Relaxed point defects in Co21Al2B6 (Fm-3m)

Each is one defect in a periodic cell, named by the atoms that it adds and removes. Nearby atoms may have rearranged, and its site needn't be the most stable one. Unless it was free, the lattice is the bulk crystal's, which may come from another functional.

Ga in place of one Co atom (Al8B24Co83Ga, net moment 103.7 μB), relaxed in r2SCAN:
116
Lattice="0 0 -10.3853 10.3853 0 0 0 -10.3853 0" pbc="T T T"
Co 3.972 -9.163 -9.163
Co 6.413 -9.163 -9.163
Co 1.223 -6.413 -9.163
Co 9.163 -6.413 -9.163
Co 1.223 -3.972 -9.163
Co 9.163 -3.972 -9.163
Co 3.972 -1.223 -9.163
Co 6.413 -1.223 -9.163
Co 0 -8.598 -8.598
Co 5.193 -6.969 -8.61
Co 3.417 -5.193 -8.61
Co 6.969 -5.193 -8.61
Co 5.193 -3.417 -8.61
Co 0 -1.787 -8.598
Co 1.787 0 -8.598
Co 8.598 0 -8.598
B 0 -5.193 -8.063
B 5.193 0 -8.063
Al 2.593 -7.792 -7.792
Al 7.792 -7.792 -7.792
Al 2.593 -2.593 -7.792
Al 7.792 -2.593 -7.792
B 5.193 -5.193 -7.517
B 0 0 -7.51
Co 5.193 -8.61 -6.969
Co 0 -6.97 -6.97
Co 1.775 -5.193 -6.969
Co 8.61 -5.193 -6.969
Co 0 -3.416 -6.97
Co 5.193 -1.775 -6.969
Co 3.416 0 -6.97
Co 6.97 0 -6.97
Co 1.223 -9.163 -6.413
Co 9.163 -9.163 -6.413
Co 3.971 -6.414 -6.414
Co 6.414 -6.414 -6.414
Co 3.971 -3.971 -6.414
Co 6.414 -3.971 -6.414
Co 1.223 -1.223 -6.413
Co 9.163 -1.223 -6.413
Co 3.417 -8.61 -5.193
Co 6.969 -8.61 -5.193
B 0 -8.063 -5.193
B 5.193 -7.517 -5.193
Co 1.775 -6.969 -5.193
Co 8.61 -6.969 -5.193
Co 0 -5.193 -5.193
B 2.868 -5.193 -5.193
B 7.517 -5.193 -5.193
Co 1.775 -3.417 -5.193
Co 8.61 -3.417 -5.193
B 5.193 -2.868 -5.193
B 0 -2.322 -5.193
Co 3.417 -1.775 -5.193
Co 6.969 -1.775 -5.193
B 2.322 0 -5.193
Co 5.193 0 -5.193
B 8.063 0 -5.193
Co 1.223 -9.163 -3.972
Co 9.163 -9.163 -3.972
Co 3.971 -6.414 -3.971
Co 6.414 -6.414 -3.971
Co 3.971 -3.971 -3.971
Co 6.414 -3.971 -3.971
Co 1.223 -1.223 -3.972
Co 9.163 -1.223 -3.972
Co 5.193 -8.61 -3.417
Co 0 -6.97 -3.416
Co 1.775 -5.193 -3.417
Co 8.61 -5.193 -3.417
Co 0 -3.416 -3.416
Co 5.193 -1.775 -3.417
Co 3.416 0 -3.416
Co 6.97 0 -3.416
B 5.193 -5.193 -2.868
B 0 0 -2.875
Al 2.593 -7.792 -2.593
Al 7.792 -7.792 -2.593
Al 2.593 -2.593 -2.593
Al 7.792 -2.593 -2.593
B 0 -5.193 -2.322
B 5.193 0 -2.322
Co 0 -8.598 -1.787
Co 5.193 -6.969 -1.775
Co 3.417 -5.193 -1.775
Co 6.969 -5.193 -1.775
Co 5.193 -3.417 -1.775
Co 0 -1.787 -1.787
Co 1.787 0 -1.787
Co 8.598 0 -1.787
Co 3.972 -9.163 -1.223
Co 6.413 -9.163 -1.223
Co 1.223 -6.413 -1.223
Co 9.163 -6.413 -1.223
Co 1.223 -3.972 -1.223
Co 9.163 -3.972 -1.223
Co 3.972 -1.223 -1.223
Co 6.413 -1.223 -1.223
Co 1.787 -8.598 0
Co 8.598 -8.598 0
B 5.193 -8.063 0
B 0 -7.51 0
Co 3.416 -6.97 0
Co 6.97 -6.97 0
B 2.322 -5.193 0
Co 5.193 -5.193 0
B 8.063 -5.193 0
Co 3.416 -3.416 0
Co 6.97 -3.416 0
B 0 -2.875 0
B 5.193 -2.322 0
Co 1.787 -1.787 0
Co 8.598 -1.787 0
Ga 0 0 0
B 2.875 0 0
B 7.51 0 0

Ga in place of one Al atom (Al7B24Co84Ga, net moment 106.9 μB), relaxed in r2SCAN:
116
Lattice="0 0 -10.3853 10.3853 0 0 0 -10.3853 0" pbc="T T T"
Co 3.964 -9.157 -9.157
Co 6.413 -9.165 -9.165
Co 1.229 -6.421 -9.157
Co 9.165 -6.412 -9.165
Co 1.22 -3.973 -9.165
Co 9.164 -3.971 -9.164
Co 3.973 -1.22 -9.165
Co 6.414 -1.222 -9.164
Co 10.375 -8.612 -8.612
Co 5.203 -6.966 -8.612
Co 3.42 -5.182 -8.612
Co 6.969 -5.191 -8.608
Co 5.194 -3.417 -8.608
Co 10.384 -1.776 -8.608
Co 1.773 -0.01 -8.612
Co 8.609 -0.001 -8.608
B 0.001 -5.193 -8.062
B 5.192 0.001 -8.062
Ga 2.596 -7.789 -7.789
Al 7.789 -7.789 -7.789
Al 2.596 -2.596 -7.789
Al 7.789 -2.596 -7.789
B 5.192 -5.193 -7.516
B 0.001 0.001 -7.516
Co 5.203 -8.612 -6.966
Co 10.375 -6.966 -6.966
Co 1.773 -5.182 -6.966
Co 8.609 -5.191 -6.969
Co 10.384 -3.417 -6.969
Co 5.194 -1.776 -6.969
Co 3.42 -0.01 -6.966
Co 6.969 -0.001 -6.969
Co 1.229 -9.157 -6.421
Co 9.165 -9.165 -6.412
Co 3.964 -6.421 -6.421
Co 6.413 -6.412 -6.412
Co 3.973 -3.973 -6.412
Co 6.414 -3.971 -6.414
Co 1.22 -1.22 -6.412
Co 9.164 -1.222 -6.414
Co 3.42 -8.612 -5.182
Co 6.969 -8.608 -5.191
B 0.001 -8.062 -5.193
B 5.192 -7.516 -5.193
Co 1.773 -6.966 -5.182
Co 8.609 -6.969 -5.191
B 2.869 -5.193 -5.193
B 7.523 -5.193 -5.193
Co 10.382 -5.19 -5.19
Co 1.777 -3.417 -5.191
Co 8.609 -3.416 -5.191
B 5.193 -2.862 -5.193
B 0 -2.33 -5.193
Co 3.416 -1.776 -5.191
Co 6.969 -1.777 -5.191
B 2.323 0.001 -5.193
Co 5.196 -0.003 -5.19
B 8.055 0 -5.193
Co 1.22 -9.165 -3.973
Co 9.164 -9.164 -3.971
Co 3.973 -6.412 -3.973
Co 6.414 -6.414 -3.971
Co 3.972 -3.971 -3.971
Co 6.412 -3.973 -3.973
Co 1.221 -1.222 -3.971
Co 9.166 -1.22 -3.973
Co 5.194 -8.608 -3.417
Co 10.384 -6.969 -3.417
Co 1.777 -5.191 -3.417
Co 8.609 -5.191 -3.416
Co 10.384 -3.416 -3.416
Co 5.194 -1.777 -3.416
Co 3.416 -0.001 -3.417
Co 6.969 -0.001 -3.416
B 5.193 -5.193 -2.862
B 0 0 -2.862
Al 2.596 -7.789 -2.596
Al 7.789 -7.789 -2.596
Al 2.596 -2.596 -2.596
Al 7.789 -2.596 -2.596
B 0 -5.193 -2.33
B 5.193 0 -2.33
Co 10.384 -8.608 -1.776
Co 5.194 -6.969 -1.776
Co 3.416 -5.191 -1.776
Co 6.969 -5.191 -1.777
Co 5.194 -3.416 -1.777
Co 10.384 -1.777 -1.777
Co 1.777 -0.001 -1.776
Co 8.609 -0.001 -1.777
Co 3.973 -9.165 -1.22
Co 6.414 -9.164 -1.222
Co 1.22 -6.412 -1.22
Co 9.164 -6.414 -1.222
Co 1.221 -3.971 -1.222
Co 9.166 -3.973 -1.22
Co 3.972 -1.222 -1.222
Co 6.412 -1.22 -1.22
Co 1.773 -8.612 -0.01
Co 8.609 -8.608 -0.001
B 5.192 -8.062 0.001
B 0.001 -7.516 0.001
Co 3.42 -6.966 -0.01
Co 6.969 -6.969 -0.001
B 2.323 -5.193 0.001
Co 5.196 -5.19 -0.003
B 8.055 -5.193 0
Co 3.416 -3.417 -0.001
Co 6.969 -3.416 -0.001
B 0 -2.862 0
B 5.193 -2.33 0
Co 1.777 -1.776 -0.001
Co 8.609 -1.777 -0.001
B 2.869 0.001 0.001
B 7.523 0 0
Co 10.382 -0.003 -0.003

Ga in place of one B atom (Al8B23Co84Ga, net moment 107.1 μB), relaxed in r2SCAN:
116
Lattice="0 0 -10.3853 10.3853 0 0 0 -10.3853 0" pbc="T T T"
Co 6.451 -9.16 -9.16
Co 1.204 -6.391 -9.154
Co 9.147 -6.402 -9.155
Co 1.204 -3.994 -9.154
Co 9.147 -3.983 -9.155
Co 6.451 -1.225 -9.16
Co 4.05 -9.048 -9.048
Co 4.05 -1.338 -9.048
Co 10.379 -8.597 -8.597
Co 5.229 -6.944 -8.603
Co 3.426 -5.193 -8.615
Co 6.963 -5.193 -8.603
Co 5.229 -3.442 -8.603
Co 10.379 -1.788 -8.597
Co 8.632 0 -8.618
Co 1.668 0 -8.461
B 5.223 0 -8.05
B 10.366 -5.193 -8.031
Al 2.547 -7.757 -7.757
Al 7.798 -7.78 -7.78
Al 2.547 -2.628 -7.757
Al 7.798 -2.605 -7.78
B 5.187 -5.193 -7.484
B 10.331 0 -7.46
Co 10.375 -6.961 -6.961
Co 1.781 -5.193 -6.969
Co 8.601 -5.193 -6.957
Co 10.375 -3.424 -6.961
Co 3.437 0 -6.959
Co 6.982 0 -6.97
Co 5.229 -8.603 -6.944
Co 5.229 -1.782 -6.944
Co 1.204 -9.154 -6.391
Co 9.147 -9.155 -6.402
Co 3.969 -6.413 -6.413
Co 6.419 -6.414 -6.414
Co 3.969 -3.972 -6.413
Co 6.419 -3.971 -6.414
Co 1.204 -1.232 -6.391
Co 9.147 -1.231 -6.402
Co 3.426 -8.615 -5.193
Co 6.963 -8.603 -5.193
B 10.366 -8.031 -5.193
B 5.187 -7.484 -5.193
Co 1.781 -6.969 -5.193
Co 8.601 -6.957 -5.193
Co 0.015 -5.193 -5.193
B 2.87 -5.193 -5.193
B 7.511 -5.193 -5.193
Co 1.781 -3.417 -5.193
Co 8.601 -3.428 -5.193
B 5.187 -2.901 -5.193
B 10.366 -2.354 -5.193
Co 3.426 -1.77 -5.193
Co 6.963 -1.782 -5.193
B 2.321 0 -5.193
Co 5.21 0 -5.193
B 8.055 0 -5.193
Co 1.204 -9.154 -3.994
Co 9.147 -9.155 -3.983
Co 3.969 -6.413 -3.972
Co 6.419 -6.414 -3.971
Co 3.969 -3.972 -3.972
Co 6.419 -3.971 -3.971
Co 1.204 -1.232 -3.994
Co 9.147 -1.231 -3.983
Co 5.229 -8.603 -3.442
Co 10.375 -6.961 -3.424
Co 1.781 -5.193 -3.417
Co 8.601 -5.193 -3.428
Co 10.375 -3.424 -3.424
Co 5.229 -1.782 -3.442
Co 3.437 0 -3.426
Co 6.982 0 -3.415
B 5.187 -5.193 -2.901
B 10.331 0 -2.926
Al 2.547 -7.757 -2.628
Al 7.798 -7.78 -2.605
Al 2.547 -2.628 -2.628
Al 7.798 -2.605 -2.605
B 10.366 -5.193 -2.354
B 5.223 0 -2.335
Co 1.668 0 -1.924
Co 10.379 -8.597 -1.788
Co 5.229 -6.944 -1.782
Co 3.426 -5.193 -1.77
Co 6.963 -5.193 -1.782
Co 5.229 -3.442 -1.782
Co 10.379 -1.788 -1.788
Co 8.632 0 -1.767
Co 4.05 -9.048 -1.338
Co 4.05 -1.338 -1.338
Co 6.451 -9.16 -1.225
Co 1.204 -6.391 -1.232
Co 9.147 -6.402 -1.231
Co 1.204 -3.994 -1.232
Co 9.147 -3.983 -1.231
Co 6.451 -1.225 -1.225
Co 8.632 -8.618 0
Co 1.668 -8.461 0
B 5.223 -8.05 0
B 10.331 -7.46 0
Co 3.437 -6.959 0
Co 6.982 -6.97 0
B 2.321 -5.193 0
Co 5.21 -5.193 0
B 8.055 -5.193 0
Co 3.437 -3.426 0
Co 6.982 -3.415 0
B 10.331 -2.926 0
B 5.223 -2.335 0
Co 1.668 -1.924 0
Co 8.632 -1.767 0
Co 0.107 0 0
Ga 2.851 0 0
B 7.537 0 0
